Relaxed structures from a DFT study of the gas-phase reaction Si(CH3)2(N(CH3)2)2 + Si(OH)(OSiH3)3 → Si(CH3)2(N(CH3)2)(OSi(OSiH3)3) + HN(CH3)2; second reactant: a molecular model of a lone silanol, surface modeled: silica

They can include metastable forms and fragments. Learned potentials proposed many of the starting structures.

The reactants' complex (6 C, 28 H, 2 N, 4 O and 5 Si atoms, singlet), relaxed in ωB97X-D3(BJ):
45
pbc="F F F"
C 2.776 -0.696 0.353
H 2.894 -0.64 1.448
H 3.008 0.295 -0.064
H 3.518 -1.421 -0.033
N 1.403 -1.07 0.013
C 1.049 -2.372 0.577
H 1.125 -2.343 1.677
H 0.01 -2.628 0.327
H 1.708 -3.181 0.209
Si 0.936 -0.763 -1.665
C 1.832 -1.958 -2.788
H 2.923 -1.938 -2.643
H 1.49 -2.984 -2.575
H 1.623 -1.752 -3.849
C -0.907 -1.021 -1.791
H -1.477 -0.336 -1.147
H -1.219 -0.835 -2.83
H -1.197 -2.052 -1.537
N 1.351 0.848 -2.081
C 2.563 1.228 -2.776
H 3.317 1.669 -2.094
H 2.348 1.98 -3.557
H 3.022 0.36 -3.268
C 0.689 1.966 -1.432
H 1.313 2.419 -0.637
H 0.447 2.757 -2.165
H -0.251 1.643 -0.964
O 0.059 0.564 1.71
H 0.531 0 1.03
Si -1.544 0.451 1.828
O -1.975 1.072 3.268
Si -1.096 1.504 4.59
H -0.249 2.685 4.29
H -0.236 0.38 5.04
H -2.057 1.85 5.667
O -2.031 -1.093 1.69
Si -3.252 -1.988 1.069
H -3.98 -1.24 0.014
H -4.198 -2.366 2.149
H -2.669 -3.222 0.483
O -2.329 1.292 0.668
Si -2.727 2.875 0.498
H -4.046 3.145 1.123
H -1.697 3.74 1.13
H -2.798 3.175 -0.954
